Relaxed structures from a DFT study of AlH2(CH2CHCH2) adsorbed on Al/Ir-terminated IrAl(110)

They can include metastable forms and reference structures, such as a clean host or a free molecule. Learned potentials proposed many of the starting structures, and made any amorphous part.

A slab (Al33C3H7Ir32), relaxed in rev-vdW-DF2 with the first 32 atoms held:
75
Lattice="10.4141 0 0 -3.4714 9.8185 0 0 0 25" pbc="T T F"
Ir 0.868 1.227 6
Al 3.471 1.227 6
Ir 6.075 1.227 6
Al 8.678 1.227 6
Al 0 3.682 6
Ir 2.603 3.682 6
Al 5.207 3.682 6
Ir 7.81 3.682 6
Ir -0.868 6.136 6
Al 1.736 6.136 6
Ir 4.339 6.136 6
Al 6.943 6.136 6
Al -1.736 8.591 6
Ir 0.868 8.591 6
Al 3.471 8.591 6
Ir 6.075 8.591 6
Al 0 0 8.126
Ir 2.603 0 8.126
Al 5.207 0 8.126
Ir 7.81 0 8.126
Ir -0.868 2.455 8.126
Al 1.736 2.455 8.126
Ir 4.339 2.455 8.126
Al 6.943 2.455 8.126
Al -1.736 4.909 8.126
Ir 0.868 4.909 8.126
Al 3.471 4.909 8.126
Ir 6.075 4.909 8.126
Ir -2.603 7.364 8.126
Al 0 7.364 8.126
Ir 2.603 7.364 8.126
Al 5.207 7.364 8.126
Ir 0.864 1.229 10.196
Ir 6.082 1.226 10.203
Ir 2.598 3.684 10.195
Al 5.204 3.685 10.247
Ir 7.813 3.682 10.194
Ir -0.86 6.129 10.192
Ir 4.312 6.167 10.233
Al -1.733 8.589 10.245
Ir 0.905 8.567 10.224
Ir 6.06 8.598 10.216
Al 3.476 1.217 10.275
Al 8.685 1.239 10.257
Al -0.006 3.674 10.265
Al 1.727 6.123 10.281
Al 6.939 6.138 10.278
Al 3.477 8.604 10.308
Ir 7.786 0.018 12.337
Ir 9.535 2.449 12.277
Ir 4.337 2.487 12.26
Ir 0.84 4.875 12.274
Ir 6.06 4.87 12.261
Ir -2.565 7.384 12.258
Ir -0.905 9.797 12.259
Ir 2.542 7.377 12.427
Al 1.73 2.433 12.49
Al 6.937 2.439 12.538
Al 3.463 4.92 12.472
Al 8.652 4.91 12.502
Al -0.013 7.36 12.512
Al 6.904 9.803 12.54
Al 5.147 0.057 12.57
Al 5.328 7.303 12.635
H 2.595 6.976 14.021
H 5.143 7.426 14.444
Al 3.842 8.553 14.38
H 3.566 0.846 15.267
C 4.628 0.727 15.484
H 5.236 1.635 15.489
H 0.986 8.484 15.837
C 1.665 9.345 15.844
C 3.077 9.054 16.153
H 7.1 0.116 16.514
H 3.2 8.22 16.857

A slab (Al33C3H7Ir32), relaxed in rev-vdW-DF2 with the first 32 atoms held:
75
Lattice="10.4141 0 0 -3.4714 9.8185 0 0 0 25" pbc="T T F"
Ir 0.868 1.227 6
Al 3.471 1.227 6
Ir 6.075 1.227 6
Al 8.678 1.227 6
Al 0 3.682 6
Ir 2.603 3.682 6
Al 5.207 3.682 6
Ir 7.81 3.682 6
Ir -0.868 6.136 6
Al 1.736 6.136 6
Ir 4.339 6.136 6
Al 6.943 6.136 6
Al -1.736 8.591 6
Ir 0.868 8.591 6
Al 3.471 8.591 6
Ir 6.075 8.591 6
Al 0 0 8.126
Ir 2.603 0 8.126
Al 5.207 0 8.126
Ir 7.81 0 8.126
Ir -0.868 2.455 8.126
Al 1.736 2.455 8.126
Ir 4.339 2.455 8.126
Al 6.943 2.455 8.126
Al -1.736 4.909 8.126
Ir 0.868 4.909 8.126
Al 3.471 4.909 8.126
Ir 6.075 4.909 8.126
Ir -2.603 7.364 8.126
Al 0 7.364 8.126
Ir 2.603 7.364 8.126
Al 5.207 7.364 8.126
Ir 0.909 1.202 10.226
Ir 6.076 1.225 10.198
Ir 2.612 3.677 10.194
Ir 7.814 3.681 10.198
Ir 4.347 6.13 10.194
Ir -0.913 6.165 10.238
Ir 0.826 8.624 10.237
Ir 6.111 8.561 10.226
Al 3.493 1.248 10.281
Al 8.68 1.226 10.271
Al 0.002 3.684 10.258
Al 5.213 3.678 10.259
Al 1.739 6.134 10.271
Al 6.931 6.11 10.281
Al -1.739 8.593 10.299
Al 3.469 8.589 10.258
Ir -0.841 2.461 12.267
Ir 4.383 2.482 12.284
Ir 0.884 4.873 12.273
Ir 6.064 4.859 12.284
Ir 2.642 7.361 12.273
Ir 4.341 9.791 12.266
Al 10.357 0.04 12.426
Al 0.109 7.287 12.406
Ir 2.661 0.004 12.465
Al 5.259 0.003 12.52
Al 6.982 2.427 12.542
Al 1.753 2.477 12.47
Al 8.693 4.859 12.523
Ir -2.585 7.308 12.464
Al 5.191 7.337 12.465
Al 3.47 4.911 12.551
H 7.119 7.335 13.945
H 2.435 0.654 13.955
Al -1.535 8.448 14.362
H 9.083 0.661 15.676
H 5.78 8.633 15.814
C 6.255 9.618 15.849
C -2.848 9.765 16.131
H 1.029 0.965 16.153
C -1.86 8.663 16.293
H -2.3 7.738 16.693
H -0.976 8.948 16.874

A slab (Al33C3H7Ir32), relaxed in rev-vdW-DF2 with the first 32 atoms held:
75
Lattice="10.4141 0 0 -3.4714 9.8185 0 0 0 25" pbc="T T F"
Ir 0.868 1.227 6
Al 3.471 1.227 6
Ir 6.075 1.227 6
Al 8.678 1.227 6
Al 0 3.682 6
Ir 2.603 3.682 6
Al 5.207 3.682 6
Ir 7.81 3.682 6
Ir -0.868 6.136 6
Al 1.736 6.136 6
Ir 4.339 6.136 6
Al 6.943 6.136 6
Al -1.736 8.591 6
Ir 0.868 8.591 6
Al 3.471 8.591 6
Ir 6.075 8.591 6
Al 0 0 8.126
Ir 2.603 0 8.126
Al 5.207 0 8.126
Ir 7.81 0 8.126
Ir -0.868 2.455 8.126
Al 1.736 2.455 8.126
Ir 4.339 2.455 8.126
Al 6.943 2.455 8.126
Al -1.736 4.909 8.126
Ir 0.868 4.909 8.126
Al 3.471 4.909 8.126
Ir 6.075 4.909 8.126
Ir -2.603 7.364 8.126
Al 0 7.364 8.126
Ir 2.603 7.364 8.126
Al 5.207 7.364 8.126
Ir 0.863 1.233 10.195
Ir 6.108 1.201 10.224
Ir 2.602 3.684 10.197
Al 5.21 3.68 10.246
Ir 7.821 3.678 10.192
Ir -0.867 6.135 10.194
Ir 4.33 6.148 10.214
Al -1.74 8.594 10.247
Ir 0.871 8.584 10.201
Ir 6.036 8.608 10.234
Al 3.479 1.224 10.276
Al 8.688 1.24 10.281
Al 0.005 3.691 10.266
Al 1.728 6.126 10.256
Al 6.941 6.14 10.279
Al 3.461 8.581 10.307
Ir -0.845 2.491 12.275
Ir 4.344 2.494 12.26
Ir 0.871 4.924 12.277
Ir 6.071 4.869 12.259
Ir -2.569 7.393 12.261
Ir 2.579 7.378 12.334
Ir -0.898 9.806 12.263
Ir 7.779 0.049 12.428
Al 10.403 0.005 12.478
Al 1.753 2.463 12.492
Al 6.946 2.469 12.5
Al -1.743 4.936 12.501
Al 3.476 4.952 12.538
Al 0.015 7.38 12.549
Al 5.136 0.035 12.557
Al 5.306 7.273 12.638
H 8.119 0.158 14.035
Al 3.628 8.251 14.381
H 5.127 7.41 14.451
H 3.954 1.361 15.274
C 4.932 0.947 15.519
H 5.762 1.655 15.601
H 0.739 8.804 15.716
C 1.618 9.454 15.808
C 2.89 8.788 16.152
H 3.616 9.465 16.627
H 2.749 7.896 16.778

A slab (Al33C3H7Ir32), relaxed in rev-vdW-DF2 with the first 32 atoms held:
75
Lattice="10.4141 0 0 -3.4714 9.8185 0 0 0 25" pbc="T T F"
Ir 0.868 1.227 6
Al 3.471 1.227 6
Ir 6.075 1.227 6
Al 8.678 1.227 6
Al 0 3.682 6
Ir 2.603 3.682 6
Al 5.207 3.682 6
Ir 7.81 3.682 6
Ir -0.868 6.136 6
Al 1.736 6.136 6
Ir 4.339 6.136 6
Al 6.943 6.136 6
Al -1.736 8.591 6
Ir 0.868 8.591 6
Al 3.471 8.591 6
Ir 6.075 8.591 6
Al 0 0 8.126
Ir 2.603 0 8.126
Al 5.207 0 8.126
Ir 7.81 0 8.126
Ir -0.868 2.455 8.126
Al 1.736 2.455 8.126
Ir 4.339 2.455 8.126
Al 6.943 2.455 8.126
Al -1.736 4.909 8.126
Ir 0.868 4.909 8.126
Al 3.471 4.909 8.126
Ir 6.075 4.909 8.126
Ir -2.603 7.364 8.126
Al 0 7.364 8.126
Ir 2.603 7.364 8.126
Al 5.207 7.364 8.126
Ir 6.065 1.23 10.209
Ir 0.828 1.26 10.228
Ir 2.607 3.674 10.204
Ir 7.811 3.671 10.249
Ir -0.867 6.143 10.193
Ir 4.383 6.105 10.218
Ir 0.864 8.594 10.195
Al 3.466 8.572 10.242
Ir 6.081 8.587 10.193
Al 3.461 1.218 10.258
Al 8.671 1.223 10.299
Al -0.001 3.693 10.297
Al 5.202 3.666 10.302
Al 1.749 6.144 10.259
Al 6.958 6.149 10.274
Al -1.731 8.608 10.262
Ir 2.595 0.026 12.271
Ir 4.336 2.461 12.349
Ir 0.882 4.964 12.275
Ir -2.579 7.404 12.273
Ir 2.603 7.381 12.272
Ir 4.302 9.741 12.253
Ir 9.534 2.463 12.435
Al -1.723 4.956 12.395
Ir 6.066 4.961 12.414
Al 6.93 9.811 12.444
Al 5.181 0.003 12.546
Al 6.958 2.363 12.498
Al 1.759 2.486 12.471
Al 3.443 4.94 12.488
Al 0.02 7.407 12.543
Al 5.195 7.36 12.533
H 6.428 5.077 14.017
Al 5.46 3.339 14.407
C 8.719 2.935 14.482
C -0.504 2.143 14.577
H 8.855 3.999 14.726
C 7.347 2.418 14.85
H 9.8 1.111 14.927
H 7.347 1.313 14.882
H 0.41 2.63 14.93
H 4.794 3.712 15.803
H 7.149 2.751 15.891

A slab (Al33C3H7Ir32), relaxed in rev-vdW-DF2 with the first 32 atoms held:
75
Lattice="10.4141 0 0 -3.4714 9.8185 0 0 0 25" pbc="T T F"
Ir 0.868 1.227 6
Al 3.471 1.227 6
Ir 6.075 1.227 6
Al 8.678 1.227 6
Al 0 3.682 6
Ir 2.603 3.682 6
Al 5.207 3.682 6
Ir 7.81 3.682 6
Ir -0.868 6.136 6
Al 1.736 6.136 6
Ir 4.339 6.136 6
Al 6.943 6.136 6
Al -1.736 8.591 6
Ir 0.868 8.591 6
Al 3.471 8.591 6
Ir 6.075 8.591 6
Al 0 0 8.126
Ir 2.603 0 8.126
Al 5.207 0 8.126
Ir 7.81 0 8.126
Ir -0.868 2.455 8.126
Al 1.736 2.455 8.126
Ir 4.339 2.455 8.126
Al 6.943 2.455 8.126
Al -1.736 4.909 8.126
Ir 0.868 4.909 8.126
Al 3.471 4.909 8.126
Ir 6.075 4.909 8.126
Ir -2.603 7.364 8.126
Al 0 7.364 8.126
Ir 2.603 7.364 8.126
Al 5.207 7.364 8.126
Ir 0.867 1.228 10.193
Ir 6.127 1.192 10.241
Al 0.006 3.684 10.244
Ir 2.606 3.682 10.195
Ir 7.816 3.674 10.186
Ir -0.866 6.13 10.19
Ir 4.295 6.172 10.234
Ir 0.905 8.564 10.218
Ir 6.035 8.623 10.242
Al 3.475 1.225 10.265
Al 8.688 1.228 10.312
Al 5.205 3.688 10.259
Al 1.723 6.114 10.273
Al 6.94 6.133 10.263
Al -1.729 8.591 10.26
Al 3.483 8.603 10.344
Ir -0.824 2.517 12.263
Ir 4.356 2.454 12.263
Ir 0.851 4.865 12.27
Ir 6.082 4.894 12.263
Ir -2.593 7.357 12.263
Ir -0.851 9.808 12.267
Al 5.179 0.024 12.421
Al 6.95 2.508 12.436
Al -0.045 7.343 12.449
Ir 2.596 7.305 12.444
Al 5.272 7.313 12.437
Al -3.397 9.816 12.441
Al 1.773 2.439 12.542
Al 3.483 4.863 12.513
Ir 7.888 0.063 12.607
Al 8.668 4.921 12.556
H 1.766 7.377 13.869
C 8.743 0.432 14.636
Al 3.539 7.944 14.63
C 7.35 0.754 14.702
H 9.459 1.262 14.651
H 7.106 1.832 14.731
H 5.636 9.358 15.161
H 5.36 0.075 15.252
H 4.653 7.063 15.374
C 2.947 9.648 15.449
H 3.113 9.752 16.535

A slab (Al33C3H7Ir32), relaxed in rev-vdW-DF2 with the first 32 atoms held:
75
Lattice="10.4141 0 0 -3.4714 9.8185 0 0 0 25" pbc="T T F"
Ir 0.868 1.227 6
Al 3.471 1.227 6
Ir 6.075 1.227 6
Al 8.678 1.227 6
Al 0 3.682 6
Ir 2.603 3.682 6
Al 5.207 3.682 6
Ir 7.81 3.682 6
Ir -0.868 6.136 6
Al 1.736 6.136 6
Ir 4.339 6.136 6
Al 6.943 6.136 6
Al -1.736 8.591 6
Ir 0.868 8.591 6
Al 3.471 8.591 6
Ir 6.075 8.591 6
Al 0 0 8.126
Ir 2.603 0 8.126
Al 5.207 0 8.126
Ir 7.81 0 8.126
Ir -0.868 2.455 8.126
Al 1.736 2.455 8.126
Ir 4.339 2.455 8.126
Al 6.943 2.455 8.126
Al -1.736 4.909 8.126
Ir 0.868 4.909 8.126
Al 3.471 4.909 8.126
Ir 6.075 4.909 8.126
Ir -2.603 7.364 8.126
Al 0 7.364 8.126
Ir 2.603 7.364 8.126
Al 5.207 7.364 8.126
Ir 6.073 1.23 10.198
Ir 0.827 1.252 10.226
Ir 7.852 3.649 10.238
Ir 2.566 3.713 10.226
Ir -0.823 6.108 10.237
Ir 4.331 6.143 10.194
Ir 0.865 8.592 10.198
Ir 6.066 8.596 10.194
Al 3.469 1.229 10.271
Al 8.657 1.207 10.281
Al 0.003 3.679 10.3
Al 5.208 3.684 10.258
Al 6.939 6.139 10.271
Al 1.748 6.163 10.281
Al -1.737 8.589 10.258
Al 3.465 8.595 10.258
Ir 4.337 2.483 12.267
Ir 6.035 4.913 12.273
Ir 2.614 7.415 12.284
Ir 7.794 7.4 12.273
Ir -0.895 9.811 12.266
Ir 4.295 9.792 12.284
Al 1.792 2.415 12.429
Al 8.569 4.986 12.406
Al 5.167 0.029 12.542
Al 6.891 2.451 12.523
Ir 9.488 2.454 12.463
Al 3.486 4.934 12.469
Ir 0.85 4.966 12.464
Al -0.015 7.414 12.521
Al 6.923 9.795 12.465
Al 5.209 7.363 12.551
H 9.753 1.795 13.945
H 1.544 4.96 13.952
Al -0.205 3.825 14.363
H 2.858 1.514 15.656
H 1.076 0.998 15.777
C 1.82 1.797 15.829
C 1.481 3.067 16.134
H 2.283 3.814 16.174
C 0.095 3.585 16.295
H -0.61 2.835 16.681
H 0.036 4.506 16.887

A slab (Al33C3H7Ir32), relaxed in rev-vdW-DF2 with the first 32 atoms held:
75
Lattice="10.4141 0 0 -3.4714 9.8185 0 0 0 25" pbc="T T F"
Ir 0.868 1.227 6
Al 3.471 1.227 6
Ir 6.075 1.227 6
Al 8.678 1.227 6
Al 0 3.682 6
Ir 2.603 3.682 6
Al 5.207 3.682 6
Ir 7.81 3.682 6
Ir -0.868 6.136 6
Al 1.736 6.136 6
Ir 4.339 6.136 6
Al 6.943 6.136 6
Al -1.736 8.591 6
Ir 0.868 8.591 6
Al 3.471 8.591 6
Ir 6.075 8.591 6
Al 0 0 8.126
Ir 2.603 0 8.126
Al 5.207 0 8.126
Ir 7.81 0 8.126
Ir -0.868 2.455 8.126
Al 1.736 2.455 8.126
Ir 4.339 2.455 8.126
Al 6.943 2.455 8.126
Al -1.736 4.909 8.126
Ir 0.868 4.909 8.126
Al 3.471 4.909 8.126
Ir 6.075 4.909 8.126
Ir -2.603 7.364 8.126
Al 0 7.364 8.126
Ir 2.603 7.364 8.126
Al 5.207 7.364 8.126
Ir 0.87 1.225 10.198
Ir 6.117 1.202 10.226
Ir 2.607 3.681 10.199
Ir 7.82 3.677 10.194
Ir -0.86 6.13 10.194
Ir 4.294 6.165 10.238
Ir 0.905 8.561 10.226
Ir 6.034 8.624 10.237
Al 3.474 1.226 10.271
Al 8.7 1.248 10.28
Al 0.006 3.678 10.258
Al 5.209 3.683 10.258
Al 1.724 6.11 10.282
Al 6.946 6.134 10.271
Al -1.737 8.589 10.258
Al 3.468 8.593 10.3
Ir -0.823 2.482 12.283
Ir 4.367 2.461 12.267
Ir 0.858 4.859 12.284
Ir 6.092 4.873 12.273
Ir -2.563 7.36 12.273
Ir -0.865 9.791 12.266
Al 5.151 0.04 12.428
Al 5.317 7.287 12.404
Al 0.053 0.002 12.521
Ir 7.871 0.002 12.463
Al 1.776 2.427 12.542
Al 6.961 2.477 12.47
Al 3.486 4.859 12.523
Al -0.015 7.337 12.466
Ir 2.622 7.31 12.465
Al -1.737 4.91 12.551
H 7.63 0.657 13.948
H 1.916 7.336 13.949
Al 3.682 8.444 14.362
H 4.031 0.829 15.685
H 0.611 8.791 15.784
C 1.146 9.743 15.847
H 6.397 0.978 16.201
C 2.459 9.805 16.152
C 3.378 8.643 16.298
H 2.882 7.739 16.68
H 4.277 8.864 16.885
